Relaxed surfaces of KSe (P-62m)

Miller indices refer to the conventional cell with roughly a = 8.8 Å, c = 6.2 Å. A slab's termination, or an adsorbate's site, needn't be the most stable one. Unless it was free, the lattice is the bulk crystal's, which may come from another functional.

A (11-20) slab (18 K and 18 Se atoms), relaxed in r2SCAN+rVV10 with the first 12 atoms held:
36
Lattice="5.9947 0 0 0 15.3167 0 0 0 27.5956" pbc="T T F"
K 2.997 7.658 12.202
K 2.997 2.409 12.451
K 2.997 12.908 12.451
Se 1.203 0 13.841
Se 4.792 0 13.841
Se 1.787 5.106 13.841
Se 4.208 5.106 13.841
Se 1.787 10.211 13.841
Se 4.208 10.211 13.841
K 0 7.658 15.158
K 0 2.689 15.394
K 0 12.628 15.394
K 2.997 0 7.949
K 2.997 5.235 8.167
K 2.997 10.082 8.167
Se 1.777 2.552 9.409
Se 4.218 2.552 9.409
Se 1.206 7.658 9.388
Se 4.789 7.658 9.388
Se 1.777 12.764 9.409
Se 4.218 12.764 9.409
K 0 0 10.757
K 0 4.969 10.98
K 0 10.348 10.98
K 2.997 0 16.621
K 2.997 5.25 16.86
K 2.997 10.066 16.86
Se 1.786 2.551 18.299
Se 4.209 2.551 18.299
Se 1.214 7.658 18.274
Se 4.781 7.658 18.274
Se 1.786 12.766 18.299
Se 4.209 12.766 18.299
K 0 0 19.369
K 0 4.974 19.571
K 0 10.343 19.571

A (11-22) slab (30 K and 30 Se atoms), relaxed in r2SCAN+rVV10 with the first 24 atoms held:
60
Lattice="10.6835 0 0 0 15.3167 0 0 0 28.9271" pbc="T T F"
K 9.298 0 12.742
K 9.102 4.969 12.875
K 9.102 10.348 12.875
Se 5.725 5.106 13.005
Se 0.379 7.658 12.999
Se 5.725 10.211 13.005
Se 6.053 0 13.489
Se 0.706 2.553 13.482
Se 0.706 12.764 13.482
K 2.743 0 13.564
K 2.537 5.249 13.704
K 2.537 10.067 13.704
K 5.638 7.658 15.223
K 5.442 2.689 15.356
K 5.442 12.628 15.356
Se 7.402 0 15.48
Se 2.065 2.553 15.486
Se 2.065 12.764 15.486
Se 7.73 5.106 15.963
Se 2.393 7.658 15.97
K 9.767 7.658 16.045
Se 7.73 10.211 15.963
K 9.561 2.409 16.185
K 9.561 12.908 16.185
K 6.083 0.233 8.016
K 10.232 0.103 8.543
Se 8.138 12.943 8.471
Se 2.885 15.306 8.522
Se 8.267 2.641 8.566
K 9.171 10.062 8.8
K 2.079 2.631 10.403
K 2.356 7.603 10.479
Se 9.509 12.736 10.459
K 2.195 12.762 10.463
Se 4.104 0.052 10.603
Se 9.488 2.438 10.641
Se 9.819 7.698 10.93
Se 4.357 5.119 11.01
Se 4.433 10.156 10.954
K 6.304 2.499 11.137
K 6.45 7.571 11.113
K 6.259 12.9 11.148
K 1.884 0.009 17.607
K 1.794 4.93 17.825
K 1.791 10.372 17.837
Se 9.055 5.086 17.993
Se 3.691 7.653 18.001
Se 9.051 10.236 17.994
Se 4.013 2.463 18.443
Se 4.007 12.849 18.425
Se 9.431 15.313 18.382
K 6.129 -0.001 18.457
K 5.853 5.172 18.667
K 5.849 10.136 18.666
K 8.677 2.538 20.201
K 8.664 12.78 20.206
Se 5.373 2.511 20.443
Se 5.356 12.798 20.431
Se 10.669 15.311 20.451
K 3.329 0.004 20.864

A (10-11) slab (36 K and 36 Se atoms), relaxed in r2SCAN+rVV10 with the first 26 atoms held:
72
Lattice="10.6835 0 0 3.3637 16.1004 0 0 0 29.7215" pbc="T T F"
K 2.537 7.812 12.5
K 9.561 15.862 12.5
Se 11.39 5.178 13.121
Se 7.73 13.228 13.121
K 9.298 2.522 13.203
K 5.638 10.572 13.203
Se 6.053 2.752 13.914
Se 2.393 10.802 13.914
K 2.743 2.775 13.985
K 9.767 10.825 13.985
Se 0.706 0.321 14.694
Se 7.73 8.371 14.694
K 5.442 5.885 14.861
K 12.466 13.936 14.861
Se 2.065 5.796 15.027
Se 9.089 13.846 15.027
K 9.561 5.874 15.736
K 5.901 13.925 15.736
Se 7.402 3.365 15.808
Se 3.742 11.416 15.808
K 5.442 0.769 16.518
K 12.466 8.819 16.518
Se 2.065 0.939 16.601
Se 9.089 8.989 16.601
K 9.561 1.291 17.221
K 5.901 9.341 17.221
K 5.608 14.322 7.862
Se 8.211 3.721 8.421
Se 4.49 11.499 8.386
K 6.091 1.297 8.677
K 2.276 9.077 8.657
Se 2.795 1.167 9.048
Se 9.833 9.383 9.148
K 6.545 9.11 9.154
K 10.096 1.306 9.288
Se 11.398 14.922 9.882
Se 4.319 6.843 9.961
K 2.036 4.328 10.157
K 9.178 12.365 10.236
Se 5.823 12.259 10.26
Se 9.444 4.17 10.446
K 6.247 4.412 10.933
K 13.254 12.397 10.911
Se 3.968 1.785 11.062
Se 11.067 9.915 11.149
K 9.148 7.243 11.644
Se 5.694 7.496 11.845
K 5.433 15.319 11.84
Se 12.724 15.486 11.832
K 9.016 12.032 17.841
Se 4.067 6.806 17.887
K 1.952 4.067 18.044
Se 11.107 14.674 18.002
Se 9.371 4.297 18.573
K 2.605 12.32 18.727
Se 5.916 12.45 18.655
K 6.036 4.385 18.757
Se 4.059 1.881 19.217
Se 11.173 9.895 19.437
K 8.865 7.392 19.545
K 5.197 15.57 19.637
Se 5.47 7.42 19.765
Se 12.355 15.267 19.992
K 9.114 15.684 20.391
Se 10.612 4.841 20.568
K 2.3 7.19 20.601
Se 7.192 12.974 20.633
K 8.513 2.477 21.114
K 5.213 10.414 21.085
K 10.494 12.524 21.217
Se 5.194 2.527 21.251
Se 12.655 10.328 21.298

A (22-41) slab (30 K and 30 Se atoms), relaxed in r2SCAN+rVV10 with the first 23 atoms held:
60
Lattice="14.8979 0 0 7.0242 13.138 0 0 0 25.8151" pbc="T T F"
Se 6.262 0.777 10.974
Se 3.638 5.156 10.974
K 3.121 1.871 11.591
Se 8.211 1.945 11.812
K 15.395 6.091 11.812
Se 5.586 6.324 11.812
K 12.63 10.704 11.812
K 11.235 6.733 11.928
Se 18.33 10.985 12.014
K 13.86 2.186 12.162
K 8.463 11.192 12.162
Se 20.265 12.145 12.846
Se 11.087 3.668 13.048
Se 8.462 8.048 13.048
K 7.946 4.762 13.665
K 10.43 0.458 13.887
Se 13.035 4.836 13.886
K 5.321 8.982 13.887
Se 10.411 9.215 13.886
K 16.06 9.625 14.003
Se 1.232 0.738 14.088
K 6.263 0.945 14.236
K 3.786 5.078 14.236
K 1.526 0.914 7.815
Se 8.698 5.213 7.897
K 13.618 5.372 8.064
K 11.158 9.476 8.064
Se 10.634 6.373 8.742
Se 13.597 2.203 8.81
Se 8.354 10.952 8.81
Se 15.561 3.359 9.644
Se 10.3 12.139 9.644
K 20.401 12.226 9.724
K 10.519 3.358 9.818
K 6.395 3.833 9.828
K 7.921 7.693 9.818
Se 13.502 8.092 9.868
K 18.381 8.194 10.248
K 15.892 12.347 10.248
Se 15.421 9.242 10.739
Se 3.163 1.896 14.942
Se 15.911 6.516 15.054
Se 13.248 10.959 15.054
K 12.997 7.789 15.572
K 15.257 3.311 16.038
Se 17.807 7.707 15.972
K 10.114 11.893 16.038
Se 15.193 12.069 15.972
Se 6.122 3.669 16.154
K 11.081 3.803 16.293
K 8.578 7.978 16.293
K 21.008 12.59 16.328
Se 11.071 0.708 17.015
Se 8.056 4.828 17.01
Se 5.844 9.429 17.015
K 17.753 10.639 17.651
K 8.072 1.656 17.861
K 5.267 6.337 17.861
Se 12.887 1.947 18.017
Se 7.793 10.447 18.017

A (10-11) slab (18 K and 18 Se atoms), relaxed in r2SCAN+rVV10 with the first 12 atoms held:
36
Lattice="8.8431 0 0 4.4215 9.7256 0 0 0 29.1013" pbc="T T F"
K 2.782 5.543 12.5
Se 4.422 2.786 13.121
K 10.396 9.508 13.203
Se 8.843 6.649 13.914
K 7.452 3.646 13.985
Se 8.843 0.776 14.694
K 5.738 7.39 14.861
Se 4.422 4.279 15.027
K 3.031 1.409 15.736
Se 8.843 8.131 15.808
K 10.396 5.273 16.518
Se 8.843 2.268 16.601
Se 8.849 8.682 8.418
K 10.276 5.747 8.603
K 5.979 9.718 8.561
Se 8.757 2.893 9.036
K 7.153 0.024 9.408
Se 4.415 6.891 9.688
K 5.677 3.656 10.179
Se 4.213 0.514 10.27
Se 8.813 4.259 11.026
K 7.452 7.285 11.078
Se 4.427 8.313 11.675
K 1.558 1.602 11.983
K 11.605 9.253 17.244
Se 4.416 6.465 17.816
K 6.075 3.445 18.227
Se 4.333 0.571 18.543
K 7.395 7.247 18.888
Se 9.109 4.488 19.19
K 1.313 1.379 19.651
Se 4.322 7.951 19.726
Se 4.428 1.862 20.576
K 3.161 4.993 20.589
K 10.172 8.696 21.084
Se 8.885 5.631 21.286

A (21-32) slab (30 K and 30 Se atoms), relaxed in r2SCAN+rVV10 with the first 25 atoms held:
60
Lattice="10.6835 0 0 3.956 18.2507 0 0 0 26.9532" pbc="T T F"
K 6.331 10.442 11.429
K 3.632 13.673 11.47
Se 6.941 13.714 11.533
Se 4.631 4.855 11.944
K 7.085 16.968 12.125
Se 8.618 8.084 12.233
K 10.186 14.12 12.16
Se 10.273 17.468 12.633
K 6.789 2.45 12.662
K 13.65 17.654 12.669
Se 12.278 11.575 12.927
Se 9.977 2.709 13.327
K 2.671 2.666 13.511
Se 3.281 5.938 13.615
K 10.655 5.897 13.552
Se 4.927 15.329 14.026
K 6.526 6.344 14.242
K 3.425 9.191 14.207
Se 4.959 0.307 14.315
Se 6.613 9.692 14.715
K 7.085 12.924 14.745
K 9.991 9.878 14.751
Se 8.618 3.799 15.009
Se 10.273 13.183 15.409
K 2.967 13.14 15.593
Se 8.028 2.188 7.785
K 10.932 13.613 8.293
Se 13.724 14.868 8.366
K 14.124 18.078 8.369
K 6.218 14.988 8.698
Se 6.678 18.216 9.028
K 6.166 0.032 9.418
K 3.555 3.021 9.382
Se 6.698 3.201 9.506
Se 8.201 12.642 9.758
K 6.936 6.279 10.108
Se 12.298 15.857 10.055
K 9.815 3.528 10.16
Se 9.972 7.048 10.491
Se 1.373 1.079 10.712
K 10.372 10.251 10.726
K 2.515 7.292 10.918
Se 2.888 10.527 11.139
K 10.91 16.297 15.652
Se 3.559 16.396 15.69
Se 11.972 7.471 15.955
K 10.486 1.414 16.282
Se 5.207 10.77 16.351
K 6.794 16.841 16.442
Se 2.924 1.949 16.571
K 6.069 2.489 16.929
Se 8.871 14.331 16.992
K 3.422 5.163 17.083
Se 6.731 5.645 17.247
Se 10.789 8.631 17.697
K 10.035 5.399 17.762
K 7.453 8.803 17.829
K 3.255 8.815 18.307
Se 1.602 2.868 18.37
Se 5.52 6.567 19.108

A (11-21) slab (18 K and 18 Se atoms), relaxed in r2SCAN+rVV10 with the first 15 atoms held:
36
Lattice="10.6835 0 0 -0.2961 10.6794 0 0 0 25.8884" pbc="T T F"
Se 9.385 2.326 10.992
Se 2.065 9.446 10.992
Se 6.053 6.223 11.338
K 3.894 4.004 12.512
K 7.554 0.238 12.712
K 0.028 7.558 12.712
Se 7.402 7.61 12.766
Se 4.366 0.828 13.113
K 0.989 1.017 13.112
Se 0.706 4.388 13.113
K 8.013 4.381 13.302
K 4.157 8.131 13.302
Se 5.725 2.225 14.55
Se 2.065 5.784 14.55
Se 9.416 9.681 14.897
Se 2.703 2.779 7.834
K 0.575 0.592 8.9
K 7.204 3.959 9.212
K 3.758 7.311 9.212
Se 4.048 4.162 9.265
Se 8.053 0.928 9.506
Se 0.704 8.076 9.506
K 8.164 8.393 9.838
K 4.571 1.048 9.856
K 0.921 4.598 9.856
K 3.654 0.319 16.264
Se 0.365 0.375 16.346
K 0.217 3.662 16.264
Se 7.803 4.267 16.436
K 7.325 7.531 16.351
Se 4.049 7.918 16.436
K 4.655 4.786 16.697
K 7.799 0.922 16.982
K 0.705 7.821 16.982
Se 9.117 5.498 18.042
Se 5.243 9.266 18.042

A (10-12) slab (24 K and 24 Se atoms), relaxed in r2SCAN+rVV10 with the first 22 atoms held:
48
Lattice="8.8431 0 0 0 16.448 0 0 0 28.0417" pbc="T T F"
K 2.782 3.277 11.691
K 1.316 11.501 11.691
Se 4.422 6.096 11.888
Se 0 14.53 12.425
K 7.452 1.034 12.569
K 5.974 8.997 12.671
Se 4.422 11.94 12.811
Se 0 3.931 13.362
K 1.553 6.874 13.502
K 3.031 14.837 13.604
Se 4.422 1.341 13.749
Se 0 9.775 14.285
K 5.738 4.37 14.482
K 7.203 12.594 14.482
Se 0 15.412 14.679
Se 4.422 7.398 15.216
K 3.031 10.35 15.36
K 1.553 1.865 15.462
Se 0 4.808 15.602
Se 4.422 13.248 16.154
K 5.974 16.19 16.293
K 7.452 7.705 16.396
Se 0.039 1.77 7.9
K 1.471 4.674 8.099
Se 0.139 7.639 8.647
K 6.774 9.791 8.782
K 5.887 2.372 9.028
Se 4.422 5.343 9.577
K 3.007 8.225 9.927
Se 8.842 2.728 10.118
K 1.472 16.311 10.102
Se 4.445 11.235 10.484
K 7.455 5.615 10.839
Se 8.809 8.583 10.874
K 5.959 14.109 11.027
Se 4.455 0.513 11.363
Se 8.8 10.634 16.533
Se 4.574 2.642 16.763
K 1.204 13.631 17.248
Se 0.072 0.23 17.439
K 2.945 5.441 17.383
Se 4.476 8.302 17.452
K 5.924 11.296 18.209
Se 4.193 13.945 18.432
Se 3.69 2.794 18.986
K 6.838 2.064 19.057
Se 8.095 15.433 19.286
K 2.406 16.379 19.578
